Relaxed structures from a DFT study of these cases:
- an O vacancy with added H near the interface of amorphous Al2O3 on β-Ga2O3(-201)
- an O vacancy near the interface of amorphous Al2O3 on β-Ga2O3(-201)

They can include metastable forms and reference structures, such as a clean host or a free molecule. Learned potentials proposed many of the starting structures, and made any amorphous part.

A periodic cell (Al48Ga60HO161, charge +1), relaxed in r2SCAN:
270
Lattice="10.5862 0 0 0.3246 10.5813 0 0 0 25.3893" pbc="T T T"
Al 0.466 9.942 0.03
Ga 5.977 8.687 0.127
Ga 3.683 6.668 0.211
Ga 9.885 2.266 0.346
Ga 7.837 0.148 0.424
Ga 1.693 4.246 0.433
O 3.38 4.866 0.83
O 5.45 6.952 0.799
O 0.989 2.687 1.097
O 0.398 5.524 1.083
O 7.604 9.087 1.055
O 4.768 9.956 1.115
O 9.598 0.476 1.188
O 3.885 1.917 1.243
O 6.214 4.022 1.161
O 8.391 6.142 1.172
O 6.657 1.433 1.278
O 2.62 7.695 1.295
O 10.491 8.5 1.325
O 1.856 10.437 1.324
O 8.83 3.387 1.431
Ga 6.465 5.891 2.021
Ga 4.346 3.768 2.081
Ga 2.085 1.61 2.232
Ga 1.045 7.19 2.242
Ga 8.696 8.033 2.193
Ga 3.221 9.282 2.166
Ga 5.08 0.795 2.413
Ga 7.278 2.902 2.478
Ga 9.393 4.953 2.477
Ga 10.849 10.12 2.634
O 4.949 5.311 3.137
O 2.776 3.215 3.177
O 7.13 7.366 3.174
O 3.331 0.396 3.311
O 5.512 2.531 3.337
O 9.9 6.723 3.272
O 7.674 4.645 3.361
O 2.074 6.044 3.443
O 4.292 8.203 3.437
O 1.5 8.84 3.414
O 0.637 1.084 3.499
O 9.266 9.456 3.476
O 6.454 10.271 3.54
O 8.323 1.781 3.626
O 10.523 3.946 3.593
Ga 3.792 6.503 3.946
Ga 5.995 8.543 4.021
Ga 10.015 2.274 4.144
Ga 1.668 4.365 4.067
Ga 7.798 0.111 4.165
Ga 9.765 6.894 5.135
Ga 3.219 0.536 5.159
Ga 5.383 2.668 5.182
Ga 7.565 4.79 5.199
Ga 1.403 8.964 5.246
O 4.909 0.991 5.767
O 7.07 3.111 5.772
O 9.262 5.227 5.757
O 0.852 7.3 5.767
O 3.078 9.458 5.781
O 4.231 3.854 5.948
O 1.493 4.501 5.941
O 6.421 5.986 5.948
O 3.673 6.623 5.866
O 5.877 8.736 5.916
O 7.692 0.288 6.022
O 2.073 1.727 5.964
O 9.873 2.401 6.005
O 8.621 8.073 5.964
O 10.81 10.174 5.984
Ga 4.854 5.41 6.921
Ga 4.12 8.372 6.945
Ga 0.529 1.138 6.97
Ga 8.125 2.048 6.983
Ga 2.675 3.271 6.96
Ga 10.294 4.157 6.993
Ga 1.91 6.244 6.954
Ga 7.063 7.51 6.958
Ga 9.258 9.592 6.981
Ga 6.275 10.505 6.999
O 9.345 0.772 8
O 0.913 2.906 7.997
O 8.728 3.572 8.047
O 3.111 5.031 7.982
O 0.363 5.665 8.027
O 5.294 7.147 7.974
O 2.558 7.777 7.976
O 7.478 9.263 8.014
O 4.746 9.911 8.019
O 6.592 1.505 8.091
O 1.548 0.069 8.238
O 3.695 2.201 8.21
O 5.887 4.366 8.209
O 8.098 6.458 8.23
O 10.286 8.545 8.252
Ga 3.244 0.511 8.787
Ga 5.349 2.705 8.753
Ga 7.577 4.803 8.788
Ga 9.799 6.862 8.811
Ga 1.416 8.951 8.789
H 7.579 2.146 9.677
Ga 9.377 0.747 9.831
Ga 0.793 3.058 9.849
Ga 2.98 5.167 9.842
Ga 5.177 7.267 9.832
Ga 7.366 9.36 9.87
O 0.374 1.356 10.426
O 2.497 3.48 10.394
O 4.675 5.598 10.412
O 6.87 7.683 10.422
O 8.054 1.994 10.518
O 9.056 9.77 10.464
O 5.328 2.778 10.638
O 4.029 8.452 10.63
O 5.941 0.004 10.707
O 3.17 0.647 10.652
O 10.215 4.228 10.652
O 7.475 4.844 10.671
O 1.84 6.345 10.671
O 9.677 6.974 10.683
O 1.278 9.089 10.652
Ga 1.36 0.262 11.689
Ga 6.389 1.554 11.739
Ga 3.499 2.424 11.665
Ga 8.695 3.748 11.743
Ga 5.683 4.554 11.679
Ga 0.29 5.764 11.696
Ga 7.891 6.673 11.734
Ga 2.484 7.866 11.681
Ga 10.116 8.704 11.72
Ga 4.658 9.97 11.657
O 1.98 1.806 12.649
O 4.133 3.96 12.642
O 10.676 10.296 12.632
O 4.744 1.187 12.746
O 6.954 3.221 12.715
O 6.335 6.059 12.692
O 8.526 8.2 12.68
O 2.89 9.602 12.687
O 9.628 2.466 12.761
O 9.113 5.415 12.785
O 0.709 7.516 12.806
O 5.766 8.959 12.841
O 1.284 4.632 12.85
O 3.506 6.838 12.943
Ga 8.97 0.774 13.301
Ga 0.736 2.943 13.373
Ga 7.473 9.557 13.374
Ga 2.958 5.144 13.458
Ga 5.211 7.313 13.467
Al 2.795 9.717 14.465
Al 4.665 1.196 14.566
Al 6.901 3.363 14.551
Al 9.144 5.505 14.623
Al 0.573 7.637 14.632
O 6.324 1.722 14.939
O 4.452 10.135 14.932
O 8.56 3.871 15.033
O 1.299 0.242 15.14
O 0.197 5.968 15.116
O 9.068 0.976 15.162
O 0.711 2.9 15.195
O 5.678 4.513 15.195
O 2.175 8.223 15.177
O 7.27 9.511 15.244
O 2.881 5.044 15.262
O 8.011 6.677 15.315
O 5.34 7.373 15.311
O 3.525 2.308 15.362
O 9.988 8.754 15.398
Al 6.433 6.066 15.917
Al 1.841 1.717 16.009
Al 7.313 0.672 16.125
Al 4.059 3.897 16.106
Al 10.506 10.362 16.149
Al 9.636 2.727 16.196
Al 5.57 9.06 16.16
Al 8.455 8.303 16.425
Al 1.361 5.158 16.456
O 5.624 0.158 17.03
O 7.951 2.29 17.014
Al 2.344 8.311 16.995
O 0.099 1.377 17.108
O 10.48 4.17 17.174
O 8.716 10.214 17.249
O 1.497 6.781 17.345
O 6.749 8.101 17.336
O 3.954 9.054 17.258
O 2.649 4.172 17.429
O 6.927 5.251 17.391
O 1.035 9.463 17.446
O 2.594 1.039 17.545
O 5.093 3.514 17.658
O 9.305 7.191 17.698
Al 4.086 0.148 17.917
Al 6.974 3.402 18.086
Al 1.063 0.43 18.287
Al 8.21 5.937 18.364
Al 3.811 4.111 18.727
Al 0.317 7.415 18.691
Al 7.791 0.514 18.841
Al 10.217 4.093 18.911
O 8.464 4.244 18.974
Al 6.623 8.261 19.117
O 6.63 1.902 19.155
O 10.698 5.738 19.552
O 2.106 7.905 19.61
O 4.373 0.436 19.664
O 4.174 5.558 19.661
O 7.48 6.796 19.722
O 4.922 8.332 19.716
O 7.539 9.619 19.722
O 9.143 0.679 19.9
O 0.466 2.862 19.852
O 10.298 8.577 19.925
O 1.164 0.166 19.956
O 3.49 2.929 19.998
Al 3.605 7.17 20.119
Al 5.22 2.057 20.276
Al 1.941 3.058 20.817
Al 1.232 9.098 20.848
Al 4.413 9.707 20.798
Al 10.53 1.268 20.909
Al 9.058 9.592 20.879
O 5.818 3.712 20.964
Al 5.032 5.292 21.338
Al 0.327 5.812 21.302
Al 7.987 6.488 21.398
O 1.666 4.651 21.666
O 9.243 5.231 21.841
O 4.085 6.853 21.805
O 2.912 9.419 21.769
O 8.646 8.024 21.931
O 10.602 10.231 21.929
O 5.402 1.467 21.976
O 1.572 1.816 21.956
O 0.909 7.316 21.998
O 6.408 6.234 22.08
O 5.538 9.311 22.094
O 9.498 2.205 22.244
O 8.145 10.538 22.332
Al 6.159 0.061 22.753
Al 5.61 3.129 22.759
O 4.292 4.4 22.764
Al 5.482 7.634 22.83
Al 8.894 3.733 22.901
Al 9.263 0.642 23.22
Al 2.651 4.755 23.166
O 7.194 3.7 23.491
Al 3.103 9.404 23.558
Al 1.74 1.716 23.679
Al 0.979 7.367 23.732
Al 8.626 8.292 23.678
O 6.918 7.96 24.001
O 3.055 0.525 24.107
O 2.064 3.403 24.153
O 2.188 6.122 24.222
O 9.867 7.042 24.246
O 4.264 8.147 24.197
O 1.526 8.947 24.27
O 0.24 1.027 24.368
O 5.272 2.416 24.411
O 9.752 4.142 24.422
O 9.412 9.727 24.417
O 6.199 10.495 24.512
O 8.261 1.676 24.69
Al 4.487 0.972 25.145
Al 6.82 2.883 25.142
Al 9.583 5.661 25.301

A periodic cell (Al48Ga60HO161, charge +1), relaxed in r2SCAN:
270
Lattice="10.5862 0 0 0.3246 10.5813 0 0 0 25.3893" pbc="T T T"
Al 0.467 9.933 0.031
Ga 5.976 8.679 0.127
Ga 3.683 6.657 0.217
Ga 9.883 2.256 0.349
Ga 7.835 0.141 0.423
Ga 1.693 4.236 0.441
O 3.38 4.856 0.829
O 5.451 6.942 0.793
O 7.607 9.076 1.046
O 0.987 2.675 1.094
O 0.402 5.516 1.081
O 4.769 9.949 1.108
O 9.596 0.468 1.185
O 3.885 1.909 1.24
O 6.21 4.017 1.163
O 8.392 6.133 1.169
O 6.656 1.428 1.27
O 2.616 7.688 1.29
O 10.491 8.49 1.318
O 1.853 10.427 1.318
O 8.819 3.382 1.419
Ga 6.46 5.881 2.023
Ga 4.344 3.758 2.085
Ga 2.082 1.599 2.229
Ga 1.043 7.183 2.243
Ga 8.694 8.022 2.189
Ga 3.219 9.274 2.163
Ga 5.076 0.787 2.414
Ga 7.274 2.893 2.481
Ga 9.385 4.944 2.479
Ga 10.845 10.109 2.632
O 4.944 5.305 3.136
O 2.77 3.204 3.172
O 7.126 7.356 3.167
O 3.322 0.383 3.298
O 5.508 2.521 3.335
O 9.897 6.712 3.267
O 7.669 4.633 3.363
O 2.072 6.033 3.438
O 4.288 8.192 3.43
O 1.493 8.83 3.412
O 0.633 1.073 3.496
O 9.264 9.442 3.468
O 6.454 10.257 3.525
O 8.323 1.766 3.613
O 10.519 3.931 3.584
Ga 3.787 6.495 3.949
Ga 5.991 8.533 4.016
Ga 10.011 2.261 4.146
Ga 1.662 4.356 4.063
Ga 7.797 0.098 4.159
Ga 3.192 0.527 5.146
Ga 9.755 6.885 5.131
Ga 5.376 2.65 5.185
Ga 7.559 4.769 5.205
Ga 1.383 8.959 5.246
O 4.886 0.968 5.735
O 9.256 5.216 5.749
O 7.065 3.089 5.77
O 0.844 7.29 5.76
O 3.062 9.446 5.771
O 4.225 3.848 5.935
O 1.489 4.496 5.933
O 6.413 5.97 5.944
O 3.667 6.616 5.867
O 5.864 8.718 5.909
O 7.682 0.259 6.006
O 2.057 1.718 5.961
O 9.862 2.392 6
O 8.611 8.055 5.963
O 10.79 10.167 5.987
Ga 2.67 3.264 6.95
Ga 4.851 5.392 6.924
Ga 4.102 8.357 6.938
Ga 0.498 1.139 6.973
Ga 8.102 2.026 7.012
Ga 10.286 4.144 6.983
Ga 1.902 6.239 6.951
Ga 7.057 7.489 6.956
Ga 9.236 9.589 6.986
Ga 6.255 10.483 6.971
O 9.308 0.776 8.011
O 6.544 1.442 8.027
O 0.912 2.902 7.985
O 8.733 3.562 8.037
O 3.109 5.031 7.977
O 0.357 5.654 8.02
O 5.285 7.133 7.974
O 2.539 7.778 7.976
O 7.461 9.231 8.005
O 4.723 9.894 8.007
O 1.525 0.071 8.22
O 3.704 2.212 8.192
O 5.891 4.345 8.207
O 8.076 6.438 8.246
O 10.265 8.531 8.242
Ga 3.223 0.526 8.72
Ga 5.388 2.67 8.737
Ga 7.58 4.763 8.804
Ga 9.785 6.846 8.792
Ga 1.385 8.961 8.77
Ga 0.774 3.048 9.833
Ga 2.973 5.163 9.835
Ga 5.185 7.247 9.825
Ga 9.203 0.894 9.858
Ga 7.383 9.341 9.855
O 0.304 1.362 10.403
O 2.471 3.485 10.388
O 4.663 5.596 10.428
O 6.846 7.698 10.473
O 9.049 9.806 10.451
O 3.135 0.662 10.596
O 5.263 2.791 10.613
O 10.2 4.219 10.643
O 1.281 9.089 10.638
O 8.027 2.047 10.696
O 7.464 4.87 10.681
O 1.836 6.336 10.681
O 9.676 6.98 10.668
O 4.047 8.432 10.652
O 6.263 10.543 10.719
Ga 4.615 10.015 11.544
Ga 1.326 0.283 11.629
Ga 6.412 1.606 11.599
Ga 3.493 2.442 11.635
Ga 8.67 3.638 11.679
Ga 5.685 4.546 11.684
Ga 0.264 5.744 11.687
Ga 7.914 6.63 11.713
Ga 2.467 7.865 11.673
Ga 10.111 8.719 11.68
O 1.984 1.802 12.629
O 10.704 10.285 12.639
O 4.767 1.186 12.701
O 6.904 3.264 12.729
O 4.122 3.961 12.651
O 6.338 6.065 12.697
O 8.518 8.183 12.661
O 2.905 9.622 12.656
O 9.647 2.493 12.843
O 9.118 5.408 12.774
O 0.706 7.53 12.793
O 1.276 4.636 12.853
O 3.491 6.844 12.96
O 5.697 9.017 12.992
Ga 9.024 0.792 13.31
Ga 0.76 2.945 13.386
Ga 7.618 9.596 13.404
Ga 2.94 5.14 13.453
Ga 5.196 7.217 13.502
H 5.209 9.514 13.773
Al 2.76 9.752 14.422
Al 4.678 1.265 14.513
Al 6.905 3.386 14.539
Al 9.15 5.509 14.601
Al 0.569 7.651 14.61
O 4.492 10.139 14.826
O 6.333 1.74 14.942
O 1.319 0.28 15.148
O 8.556 3.889 15.054
O 0.2 5.983 15.11
O 9.087 0.996 15.185
O 0.737 2.935 15.215
O 5.682 4.535 15.205
O 2.172 8.255 15.153
O 2.889 5.059 15.262
O 8.024 6.684 15.324
O 5.353 7.378 15.332
O 7.269 9.505 15.257
O 3.536 2.317 15.362
O 9.992 8.77 15.398
Al 6.457 6.065 15.94
Al 1.847 1.748 16.032
Al 7.324 0.691 16.13
Al 4.067 3.914 16.108
Al 9.638 2.743 16.198
Al 5.612 9.045 16.225
Al 10.503 10.379 16.169
Al 1.361 5.164 16.447
Al 8.478 8.297 16.436
O 5.621 0.159 17.023
O 7.958 2.291 17.029
Al 2.345 8.328 16.969
O 0.113 1.396 17.122
O 10.481 4.186 17.181
O 3.961 9.082 17.219
O 1.511 6.795 17.333
O 8.722 10.219 17.253
O 2.654 4.171 17.425
O 6.942 5.253 17.412
O 6.766 8.095 17.361
O 1.049 9.483 17.441
O 2.606 1.056 17.555
O 5.1 3.518 17.659
O 9.322 7.191 17.707
Al 4.093 0.165 17.925
Al 6.983 3.404 18.099
Al 1.073 0.445 18.298
Al 8.235 5.933 18.38
Al 3.815 4.108 18.728
Al 0.34 7.412 18.7
Al 7.806 0.52 18.851
Al 10.231 4.089 18.918
O 8.477 4.238 18.988
Al 6.639 8.256 19.144
O 6.634 1.899 19.159
O 10.712 5.735 19.556
O 2.112 7.902 19.611
O 4.381 0.435 19.668
O 4.18 5.555 19.659
O 7.499 6.793 19.734
O 4.925 8.335 19.704
O 7.553 9.622 19.727
O 9.163 0.681 19.899
O 0.483 2.857 19.852
O 10.309 8.577 19.927
O 1.181 0.162 19.962
O 3.498 2.926 19.999
Al 3.612 7.167 20.118
Al 5.228 2.058 20.284
Al 1.953 3.056 20.825
Al 4.42 9.705 20.801
Al 10.544 1.265 20.918
Al 1.241 9.095 20.856
Al 9.071 9.59 20.887
O 5.826 3.71 20.965
Al 5.039 5.289 21.34
Al 0.337 5.808 21.308
Al 7.999 6.483 21.412
O 1.676 4.647 21.671
O 9.254 5.227 21.844
O 4.097 6.853 21.8
O 2.922 9.414 21.771
O 8.656 8.023 21.937
O 10.612 10.228 21.931
O 5.408 1.464 21.978
O 1.581 1.813 21.961
O 0.917 7.314 22
O 6.415 6.229 22.082
O 5.556 9.304 22.084
O 9.508 2.201 22.244
O 8.154 10.543 22.325
Al 6.168 0.057 22.752
Al 5.618 3.126 22.766
O 4.298 4.396 22.763
Al 5.49 7.632 22.833
Al 8.902 3.726 22.905
Al 9.268 0.64 23.224
Al 2.658 4.748 23.175
O 7.202 3.697 23.494
Al 3.107 9.4 23.564
Al 1.744 1.71 23.686
Al 0.985 7.361 23.735
Al 8.632 8.282 23.688
O 6.923 7.953 24.001
O 3.061 0.521 24.106
O 2.069 3.397 24.157
O 2.198 6.121 24.22
O 9.873 7.032 24.246
O 4.272 8.147 24.193
O 1.53 8.943 24.268
O 0.243 1.02 24.367
O 5.279 2.412 24.412
O 9.762 4.135 24.421
O 9.417 9.721 24.413
O 6.205 10.489 24.508
O 8.265 1.667 24.684
Al 4.495 0.967 25.146
Al 6.826 2.878 25.149
Al 9.587 5.651 25.304

A periodic cell (Al48Ga60HO161, charge +3), relaxed in HSE06:
270
Lattice="10.5862 0 0 0.3246 10.5813 0 0 0 25.3893" pbc="T T T"
Al 0.454 9.933 0.027
Ga 5.966 8.683 0.123
Ga 3.67 6.656 0.207
Ga 7.829 0.14 0.422
Ga 9.875 2.248 0.354
Ga 1.68 4.231 0.434
O 3.365 4.855 0.813
O 5.439 6.944 0.776
O 7.6 9.076 1.037
O 0.983 2.667 1.087
O 6.209 4.009 1.149
O 0.39 5.511 1.076
O 4.759 9.946 1.103
O 9.588 0.462 1.181
O 3.881 1.902 1.232
O 8.389 6.132 1.17
O 6.651 1.427 1.26
O 2.613 7.68 1.295
O 10.482 8.486 1.322
O 1.842 10.419 1.32
O 8.827 3.377 1.425
Ga 6.457 5.885 1.994
Ga 4.341 3.756 2.058
Ga 3.217 9.271 2.145
Ga 2.076 1.593 2.221
Ga 1.037 7.176 2.23
Ga 8.689 8.02 2.179
Ga 5.07 0.788 2.393
Ga 7.272 2.898 2.46
Ga 9.385 4.937 2.467
Ga 10.844 10.099 2.623
O 4.943 5.302 3.105
O 7.122 7.355 3.15
O 2.771 3.201 3.152
O 3.321 0.379 3.291
O 5.513 2.516 3.323
O 9.9 6.704 3.267
O 7.675 4.627 3.358
O 2.065 6.036 3.447
O 4.283 8.193 3.431
O 1.487 8.822 3.411
O 0.625 1.064 3.49
O 9.259 9.443 3.466
O 6.442 10.261 3.519
O 8.315 1.777 3.613
O 10.517 3.932 3.59
Ga 3.791 6.489 3.913
Ga 1.665 4.347 4.036
Ga 5.991 8.532 3.987
Ga 7.788 0.107 4.118
Ga 10.009 2.258 4.126
Ga 3.222 0.503 5.132
Ga 9.791 6.852 5.119
Ga 5.406 2.629 5.163
Ga 7.585 4.749 5.189
Ga 1.422 8.93 5.232
O 4.908 0.957 5.739
O 7.083 3.079 5.779
O 9.277 5.197 5.758
O 3.696 6.591 5.848
O 0.854 7.287 5.8
O 3.09 9.43 5.779
O 1.521 4.468 5.918
O 5.902 8.7 5.897
O 7.706 0.247 5.984
O 2.092 1.684 5.967
O 9.889 2.359 5.995
O 4.264 3.813 5.95
O 6.45 5.945 5.953
O 8.667 8.017 5.999
O 10.844 10.121 6.035
Ga 2.706 3.231 6.931
Ga 4.883 5.37 6.902
Ga 1.955 6.196 6.908
Ga 7.083 7.464 6.942
Ga 4.149 8.333 6.907
Ga 9.242 9.592 6.912
Ga 6.279 10.47 6.95
Ga 0.544 1.117 6.967
Ga 8.13 2.013 6.994
Ga 10.32 4.109 6.955
O 9.334 0.757 8.015
O 6.578 1.423 8.033
O 0.944 2.882 7.971
O 8.773 3.527 8.048
O 3.14 5.008 7.965
O 0.405 5.621 8.004
O 5.313 7.119 7.961
O 2.582 7.738 7.959
O 7.497 9.227 7.999
O 4.775 9.863 8.013
O 1.579 0.051 8.243
O 3.722 2.184 8.209
O 5.915 4.337 8.21
O 8.115 6.407 8.24
O 10.252 8.566 8.364
Ga 3.288 0.488 8.745
Ga 5.407 2.66 8.695
Ga 1.472 8.929 8.736
Ga 7.609 4.732 8.781
Ga 9.826 6.78 8.751
H 9.647 9.206 9.414
Ga 9.264 0.949 9.845
Ga 0.834 3.037 9.808
Ga 3.004 5.157 9.811
Ga 5.203 7.239 9.807
Ga 7.33 9.333 9.833
O 9.174 9.692 10.239
O 0.372 1.347 10.376
O 2.509 3.488 10.395
O 4.681 5.596 10.424
O 6.899 7.655 10.393
O 3.228 0.616 10.627
O 5.298 2.79 10.591
O 9.729 6.951 10.637
O 1.333 9.051 10.613
O 10.253 4.156 10.683
O 7.508 4.814 10.669
O 1.868 6.341 10.664
O 4.136 8.43 10.713
O 8.11 1.953 10.824
O 6.379 10.526 10.819
Ga 1.467 0.259 11.521
Ga 6.409 1.642 11.587
Ga 3.543 2.417 11.611
Ga 0.304 5.726 11.639
Ga 7.93 6.558 11.601
Ga 2.527 7.862 11.645
Ga 8.738 3.569 11.745
Ga 5.715 4.548 11.665
Ga 10.206 8.64 11.725
Ga 4.776 9.94 11.756
O 8.571 8.163 12.547
O 10.742 10.276 12.486
O 2.022 1.817 12.606
O 4.163 3.946 12.636
O 4.81 1.156 12.711
O 6.958 3.227 12.727
O 9.146 5.367 12.723
O 6.341 6.063 12.669
O 2.935 9.607 12.66
O 9.831 2.486 12.942
O 1.349 4.743 12.855
O 0.704 7.546 12.86
O 3.444 6.846 12.975
O 5.856 8.843 12.997
Ga 0.921 3.087 13.366
Ga 5.125 7.238 13.445
Ga 3.024 5.137 13.466
Ga 10.064 0.852 13.774
Ga 7.486 8.494 13.907
Al 2.748 9.764 14.413
Al 4.661 1.202 14.526
Al 6.9 3.35 14.534
Al 9.133 5.512 14.52
Al 0.531 7.67 14.696
O 1.168 0.39 14.902
O 6.319 1.709 14.917
O 4.379 10.175 14.949
O 8.539 3.926 15.046
O 7.888 6.768 15.001
O 10.718 5.996 15.136
O 9.026 0.909 15.231
O 0.726 2.967 15.208
O 5.657 4.5 15.165
O 2.104 8.338 15.22
O 3.517 2.325 15.336
O 2.877 5.062 15.266
O 5.334 7.38 15.319
O 7.275 9.488 15.387
O 9.907 8.782 15.494
Al 6.411 6.036 15.832
Al 1.827 1.761 15.984
Al 4.04 3.91 16.114
Al 7.244 0.727 16.152
Al 9.615 2.837 16.248
Al 5.505 9.064 16.226
Al 10.331 10.369 16.389
Al 1.345 5.178 16.469
Al 8.412 8.471 16.705
O 5.588 0.186 17.025
O 7.918 2.335 16.978
Al 2.299 8.362 17.045
O 0.074 1.421 17.105
O 10.461 4.205 17.208
O 6.994 5.298 17.288
O 1.44 6.824 17.332
O 3.924 9.081 17.281
O 8.674 10.263 17.347
O 2.638 4.193 17.425
O 6.714 8.146 17.423
O 1.019 9.566 17.448
O 2.568 1.053 17.487
O 5.091 3.595 17.659
O 9.26 7.222 17.733
Al 4.059 0.178 17.925
Al 6.95 3.427 18.074
Al 1.062 0.526 18.317
Al 8.174 5.959 18.387
Al 3.791 4.152 18.739
Al 0.314 7.391 18.754
Al 10.178 4.106 18.948
Al 7.723 0.542 18.965
O 8.419 4.257 18.962
O 6.587 1.929 19.139
Al 6.564 8.26 19.206
O 10.653 5.743 19.578
O 2.068 7.914 19.578
O 4.336 0.461 19.659
O 4.135 5.59 19.671
O 7.434 6.787 19.747
O 4.863 8.359 19.735
O 0.447 2.861 19.84
O 7.507 9.619 19.768
O 9.125 0.693 19.924
O 10.277 8.597 19.919
O 1.151 0.187 19.962
O 3.452 2.944 19.976
Al 3.559 7.193 20.156
Al 5.178 2.09 20.286
Al 1.914 3.069 20.825
Al 4.38 9.741 20.815
Al 10.511 1.272 20.945
Al 1.205 9.116 20.858
Al 9.048 9.583 20.924
O 5.776 3.727 20.952
Al 0.289 5.807 21.338
Al 4.993 5.303 21.354
Al 7.955 6.477 21.431
O 1.635 4.653 21.667
O 9.209 5.217 21.842
O 4.054 6.859 21.82
O 2.883 9.414 21.76
O 8.635 8.011 21.935
O 10.587 10.226 21.929
O 5.395 1.47 21.959
O 1.546 1.823 21.954
O 0.89 7.318 21.989
O 6.369 6.24 22.089
O 5.512 9.324 22.09
O 9.479 2.198 22.249
O 8.132 10.533 22.336
Al 6.144 0.065 22.757
Al 5.586 3.131 22.762
O 4.258 4.39 22.755
Al 5.456 7.648 22.84
Al 8.87 3.718 22.919
Al 9.242 0.644 23.241
Al 2.623 4.752 23.172
O 7.17 3.685 23.483
Al 3.085 9.401 23.56
Al 1.719 1.714 23.681
Al 0.965 7.366 23.729
Al 8.611 8.287 23.688
O 6.9 7.97 23.987
O 3.037 0.524 24.091
O 2.035 3.401 24.147
O 2.173 6.125 24.211
O 9.854 7.034 24.237
O 4.246 8.152 24.191
O 1.511 8.944 24.263
O 0.224 1.019 24.364
O 5.254 2.405 24.398
O 9.732 4.143 24.417
O 9.402 9.721 24.412
O 6.182 10.494 24.505
O 8.253 1.667 24.682
Al 4.472 0.963 25.134
Al 6.802 2.861 25.135
Al 9.576 5.654 25.298
